Relaxed structures from a DFT study of these cases:
- Pd on Ni's site in NiAl (Pm-3m)
- Pd on Al's site in NiAl (Pm-3m)

They can include metastable forms and reference structures, such as a clean host or a free molecule. Learned potentials proposed many of the starting structures, and made any amorphous part.

A periodic cell (Al108Ni107Pd), relaxed in r2SCAN:
216
Lattice="8.5921 8.5921 8.5921 -8.5921 8.5921 -8.5921 -8.5921 -8.5921 8.5921" pbc="T T T"
Al -7.123 7.123 -7.123
Ni -8.592 5.721 -5.721
Ni -5.714 5.714 -5.714
Ni -5.721 8.592 -5.721
Al -10.024 4.293 -4.293
Al -7.16 4.293 -4.293
Al -4.296 4.296 -4.296
Al -7.159 7.159 -4.292
Al -4.293 7.16 -4.293
Al -4.293 10.024 -4.293
Ni -11.455 2.864 -2.864
Ni -8.592 2.862 -2.862
Ni -5.729 2.864 -2.864
Ni -2.878 2.878 -2.878
Ni -8.592 5.728 -2.863
Ni -5.728 5.728 -2.863
Ni -2.864 5.729 -2.864
Ni -5.728 8.592 -2.863
Ni -2.862 8.592 -2.862
Ni -2.864 11.455 -2.864
Al -1.469 1.469 -1.469
Al -12.884 1.433 -1.433
Al -10.023 1.432 -1.432
Al -7.161 1.432 -1.432
Al -4.3 1.433 -1.433
Al -10.023 4.296 -1.431
Al -7.161 4.296 -1.431
Al -4.299 4.299 -1.432
Al -1.433 4.3 -1.433
Al -7.16 7.16 -1.431
Al -4.296 7.161 -1.431
Al -1.432 7.161 -1.432
Al -4.296 10.023 -1.431
Al -1.432 10.023 -1.432
Al -1.433 12.884 -1.433
Ni -14.311 0 0
Ni -11.452 0 0
Ni -8.592 0 0
Ni -5.732 0 0
Ni -2.873 0 0
Pd 0 0 0
Ni -11.455 2.865 0
Ni -8.592 2.864 0
Ni -5.729 2.865 0
Ni -2.871 2.871 0
Ni 0 2.873 0
Ni -8.592 5.728 0
Ni -5.73 5.73 0
Ni -2.865 5.729 0
Ni 0 5.732 0
Ni -5.728 8.592 0
Ni -2.864 8.592 0
Ni 0 8.592 0
Ni -2.865 11.455 0
Ni 0 11.452 0
Ni 0 14.311 0
Al -12.884 -1.433 1.433
Al -10.023 -1.432 1.432
Al -7.161 -1.432 1.432
Al -4.3 -1.433 1.433
Al -12.884 1.433 1.433
Al -10.023 1.432 1.432
Al -7.161 1.432 1.432
Al -4.3 1.433 1.433
Al -10.023 4.296 1.431
Al -7.161 4.296 1.431
Al -4.299 4.299 1.432
Al -1.433 4.3 1.433
Al 1.433 4.3 1.433
Al -7.16 7.16 1.431
Al -4.296 7.161 1.431
Al -1.432 7.161 1.432
Al 1.432 7.161 1.432
Al -4.296 10.023 1.431
Al -1.432 10.023 1.432
Al 1.432 10.023 1.432
Al -1.433 12.884 1.433
Al 1.433 12.884 1.433
Al -1.469 -1.469 1.469
Al -1.469 1.469 1.469
Al 1.469 1.469 1.469
Ni -11.455 -2.864 2.864
Ni -8.592 -2.862 2.862
Ni -5.729 -2.864 2.864
Ni -2.878 -2.878 2.878
Ni -11.455 0 2.865
Ni -8.592 0 2.864
Ni -5.729 0 2.865
Ni -2.871 0 2.871
Ni 0 0 2.873
Ni -11.455 2.864 2.864
Ni -8.592 2.862 2.862
Ni -5.729 2.864 2.864
Ni -2.878 2.878 2.878
Ni 0 2.871 2.871
Ni 2.878 2.878 2.878
Ni -8.592 5.728 2.863
Ni -5.728 5.728 2.863
Ni -2.864 5.729 2.864
Ni 0 5.729 2.865
Ni 2.864 5.729 2.864
Ni -5.728 8.592 2.863
Ni -2.862 8.592 2.862
Ni 0 8.592 2.864
Ni 2.862 8.592 2.862
Ni -2.864 11.455 2.864
Ni 0 11.455 2.865
Ni 2.864 11.455 2.864
Al -10.024 -4.293 4.293
Al -7.16 -4.293 4.293
Al -4.296 -4.296 4.296
Al -10.023 -1.431 4.296
Al -7.161 -1.431 4.296
Al -4.299 -1.432 4.299
Al -1.433 -1.433 4.3
Al -10.023 1.431 4.296
Al -7.161 1.431 4.296
Al -4.299 1.432 4.299
Al -1.433 1.433 4.3
Al 1.433 1.433 4.3
Al -10.024 4.293 4.293
Al -7.16 4.293 4.293
Al -4.296 4.296 4.296
Al -1.432 4.299 4.299
Al 1.432 4.299 4.299
Al 4.296 4.296 4.296
Al -7.159 7.159 4.292
Al -4.293 7.16 4.293
Al -1.431 7.161 4.296
Al 1.431 7.161 4.296
Al 4.293 7.16 4.293
Al -4.293 10.024 4.293
Al -1.431 10.023 4.296
Al 1.431 10.023 4.296
Al 4.293 10.024 4.293
Ni -8.592 -5.721 5.721
Ni -5.714 -5.714 5.714
Ni -8.592 -2.863 5.728
Ni -5.728 -2.863 5.728
Ni -2.864 -2.864 5.729
Ni -8.592 0 5.728
Ni -5.73 0 5.73
Ni -2.865 0 5.729
Ni 0 0 5.732
Ni -8.592 2.863 5.728
Ni -5.728 2.863 5.728
Ni -2.864 2.864 5.729
Ni 0 2.865 5.729
Ni 2.864 2.864 5.729
Ni -8.592 5.721 5.721
Ni -5.714 5.714 5.714
Ni -2.863 5.728 5.728
Ni 0 5.73 5.73
Ni 2.863 5.728 5.728
Ni 5.714 5.714 5.714
Ni -5.721 8.592 5.721
Ni -2.863 8.592 5.728
Ni 0 8.592 5.728
Ni 2.863 8.592 5.728
Ni 5.721 8.592 5.721
Al -7.123 -7.123 7.123
Al -7.123 7.123 7.123
Al 7.123 7.123 7.123
Al -7.159 -4.292 7.159
Al -4.293 -4.293 7.16
Al -7.16 -1.431 7.16
Al -4.296 -1.431 7.161
Al -1.432 -1.432 7.161
Al -7.16 1.431 7.16
Al -4.296 1.431 7.161
Al -1.432 1.432 7.161
Al 1.432 1.432 7.161
Al -7.159 4.292 7.159
Al -4.293 4.293 7.16
Al -1.431 4.296 7.161
Al 1.431 4.296 7.161
Al 4.293 4.293 7.16
Al -4.292 7.159 7.159
Al -1.431 7.16 7.16
Al 1.431 7.16 7.16
Al 4.292 7.159 7.159
Ni -5.721 -5.721 8.592
Ni -5.728 -2.863 8.592
Ni -2.862 -2.862 8.592
Ni -5.728 0 8.592
Ni -2.864 0 8.592
Ni 0 0 8.592
Ni -5.728 2.863 8.592
Ni -2.862 2.862 8.592
Ni 0 2.864 8.592
Ni 2.862 2.862 8.592
Ni -5.721 5.721 8.592
Ni -2.863 5.728 8.592
Ni 0 5.728 8.592
Ni 2.863 5.728 8.592
Ni 5.721 5.721 8.592
Al -4.293 -4.293 10.024
Al -4.296 -1.431 10.023
Al -1.432 -1.432 10.023
Al -4.296 1.431 10.023
Al -1.432 1.432 10.023
Al 1.432 1.432 10.023
Al -4.293 4.293 10.024
Al -1.431 4.296 10.023
Al 1.431 4.296 10.023
Al 4.293 4.293 10.024
Ni -2.864 -2.864 11.455
Ni -2.865 0 11.455
Ni 0 0 11.452
Ni -2.864 2.864 11.455
Ni 0 2.865 11.455
Ni 2.864 2.864 11.455
Al -1.433 -1.433 12.884
Al -1.433 1.433 12.884
Al 1.433 1.433 12.884
Ni 0 0 14.311

A periodic cell (Al107Ni108Pd), relaxed in r2SCAN:
216
Lattice="8.5921 8.5921 8.5921 -8.5921 8.5921 -8.5921 -8.5921 -8.5921 8.5921" pbc="T T T"
Al -7.16 7.235 -7.16
Ni -8.587 5.734 -5.733
Ni -5.733 5.734 -5.733
Ni -5.661 8.525 -5.661
Al -7.16 4.297 -4.295
Al -7.16 7.148 -4.284
Al -4.282 7.146 -4.282
Al -4.284 10.024 -4.284
Ni -8.591 2.863 -2.864
Ni -5.729 2.863 -2.864
Ni -8.592 5.719 -2.855
Ni -5.728 5.719 -2.855
Ni -2.864 5.728 -2.864
Ni -5.733 8.598 -2.87
Ni -2.855 8.592 -2.855
Ni -2.855 11.456 -2.855
Al -10.025 1.432 -1.433
Al -7.16 1.432 -1.43
Al -4.295 1.432 -1.433
Al -10.025 4.293 -1.429
Al -7.16 4.29 -1.426
Al -4.295 4.293 -1.429
Al -1.446 4.31 -1.446
Al -7.16 7.159 -1.433
Al -4.299 7.163 -1.433
Al -1.429 7.159 -1.429
Al -4.295 10.024 -1.433
Al -1.426 10.024 -1.426
Al -1.429 12.889 -1.429
Ni -0.067 2.931 -0.067
Ni -11.462 0.005 0.005
Ni -8.6 0.004 0.004
Ni -5.72 0.004 0.004
Ni -2.858 0.005 0.005
Ni -11.462 2.859 0.005
Ni -8.6 2.86 0.004
Ni -5.72 2.86 0.004
Ni -2.858 2.859 0.005
Ni -8.591 5.728 0.001
Ni -5.729 5.728 0.001
Ni -2.873 5.738 0
Ni 0.005 5.722 0.005
Ni -5.732 8.596 -0.008
Ni -2.864 8.593 0.001
Ni 0.004 8.584 0.004
Ni -2.864 11.455 0.001
Ni 0.004 11.464 0.004
Ni 0.005 14.326 0.005
Al -10.025 -1.433 1.432
Al -7.16 -1.43 1.432
Al -4.295 -1.433 1.432
Al -12.963 1.432 1.432
Al -10.036 1.432 1.432
Al -7.16 1.432 1.432
Al -4.284 1.432 1.432
Al -1.357 1.432 1.432
Pd 1.432 1.432 1.432
Al 1.432 4.221 1.432
Al -10.025 4.297 1.432
Al -7.16 4.294 1.432
Al -4.295 4.297 1.432
Al -1.444 4.308 1.432
Al 1.432 7.148 1.432
Al -7.16 7.162 1.432
Al -4.302 7.166 1.432
Al -1.433 7.159 1.432
Al -4.298 10.024 1.432
Al -1.43 10.024 1.432
Al 1.432 10.024 1.432
Al -1.433 12.889 1.432
Al 1.432 12.9 1.432
Ni -8.591 -2.864 2.863
Ni -5.729 -2.864 2.863
Ni -0.067 -0.067 2.931
Ni -11.462 0.005 2.859
Ni -8.6 0.004 2.86
Ni -5.72 0.004 2.86
Ni -2.858 0.005 2.859
Ni -11.462 2.859 2.859
Ni -8.6 2.86 2.86
Ni -5.72 2.86 2.86
Ni -2.858 2.859 2.859
Ni -0.067 2.931 2.931
Ni 2.931 2.931 2.931
Ni -8.591 5.728 2.863
Ni -5.729 5.728 2.863
Ni -2.873 5.738 2.864
Ni 0.005 5.722 2.859
Ni 2.859 5.722 2.859
Ni -5.732 8.596 2.872
Ni -2.864 8.593 2.863
Ni 0.004 8.584 2.86
Ni 2.86 8.584 2.86
Ni -2.864 11.455 2.863
Ni 0.004 11.464 2.86
Ni 2.86 11.464 2.86
Al 1.432 1.432 4.221
Al -7.16 -4.295 4.297
Al -10.025 -1.429 4.293
Al -7.16 -1.426 4.29
Al -4.295 -1.429 4.293
Al -1.446 -1.446 4.31
Al -10.025 1.432 4.297
Al -7.16 1.432 4.294
Al -4.295 1.432 4.297
Al -1.444 1.432 4.308
Al -10.025 4.293 4.293
Al -7.16 4.29 4.29
Al -4.295 4.293 4.293
Al -1.446 4.31 4.31
Al 1.432 4.308 4.308
Al 4.31 4.31 4.31
Al -7.16 7.159 4.297
Al -4.299 7.163 4.297
Al -1.429 7.159 4.293
Al 1.432 7.159 4.297
Al 4.293 7.159 4.293
Al -4.295 10.024 4.297
Al -1.426 10.024 4.29
Al 1.432 10.024 4.294
Al 4.29 10.024 4.29
Al -1.429 12.889 4.293
Al 4.293 12.889 4.293
Ni -8.587 -5.733 5.734
Ni -5.733 -5.733 5.734
Ni -8.592 -2.855 5.719
Ni -5.728 -2.855 5.719
Ni -2.864 -2.864 5.728
Ni -8.591 0.001 5.728
Ni -5.729 0.001 5.728
Ni -2.873 0 5.738
Ni 0.005 0.005 5.722
Ni -8.591 2.863 5.728
Ni -5.729 2.863 5.728
Ni -2.873 2.864 5.738
Ni 0.005 2.859 5.722
Ni 2.859 2.859 5.722
Ni -8.592 5.719 5.719
Ni -5.728 5.719 5.719
Ni -2.864 5.728 5.728
Ni 0 5.738 5.738
Ni 2.864 5.738 5.738
Ni 5.728 5.728 5.728
Ni -5.733 8.598 5.734
Ni -2.855 8.592 5.719
Ni 0.001 8.593 5.728
Ni 2.863 8.593 5.728
Ni 5.719 8.592 5.719
Ni -2.855 11.456 5.719
Ni 5.719 11.456 5.719
Al -7.16 -4.284 7.148
Al -4.282 -4.282 7.146
Al 1.432 1.432 7.148
Al -7.16 7.148 7.148
Al -4.282 7.146 7.146
Al 7.146 7.146 7.146
Al -4.284 10.024 7.148
Al 7.148 10.024 7.148
Al -7.16 -7.16 7.235
Al -7.16 -1.433 7.159
Al -4.299 -1.433 7.163
Al -1.429 -1.429 7.159
Al -7.16 1.432 7.162
Al -4.302 1.432 7.166
Al -1.433 1.432 7.159
Al -7.16 4.297 7.159
Al -4.299 4.297 7.163
Al -1.429 4.293 7.159
Al 1.432 4.297 7.159
Al 4.293 4.293 7.159
Al -1.433 7.163 7.163
Al 1.432 7.166 7.166
Al 4.297 7.163 7.163
Ni -5.661 -5.661 8.525
Ni -5.661 8.525 8.525
Ni 8.525 8.525 8.525
Ni -5.733 -2.87 8.598
Ni -2.855 -2.855 8.592
Ni -5.732 -0.008 8.596
Ni -2.864 0.001 8.593
Ni 0.004 0.004 8.584
Ni -5.732 2.872 8.596
Ni -2.864 2.863 8.593
Ni 0.004 2.86 8.584
Ni 2.86 2.86 8.584
Ni -5.733 5.734 8.598
Ni -2.855 5.719 8.592
Ni 0.001 5.728 8.593
Ni 2.863 5.728 8.593
Ni 5.719 5.719 8.592
Al -4.284 -4.284 10.024
Al -4.295 -1.433 10.024
Al -1.426 -1.426 10.024
Al -4.298 1.432 10.024
Al -1.43 1.432 10.024
Al 1.432 1.432 10.024
Al -4.295 4.297 10.024
Al -1.426 4.29 10.024
Al 1.432 4.294 10.024
Al 4.29 4.29 10.024
Al -4.284 7.148 10.024
Al 7.148 7.148 10.024
Ni -2.855 -2.855 11.456
Ni -2.864 0.001 11.455
Ni 0.004 0.004 11.464
Ni -2.864 2.863 11.455
Ni 0.004 2.86 11.464
Ni 2.86 2.86 11.464
Ni -2.855 5.719 11.456
Ni 5.719 5.719 11.456
Al -1.429 -1.429 12.889
Al -1.433 1.432 12.889
Al 1.432 1.432 12.9
Al -1.429 4.293 12.889
Al 4.293 4.293 12.889
Ni 0.005 0.005 14.326
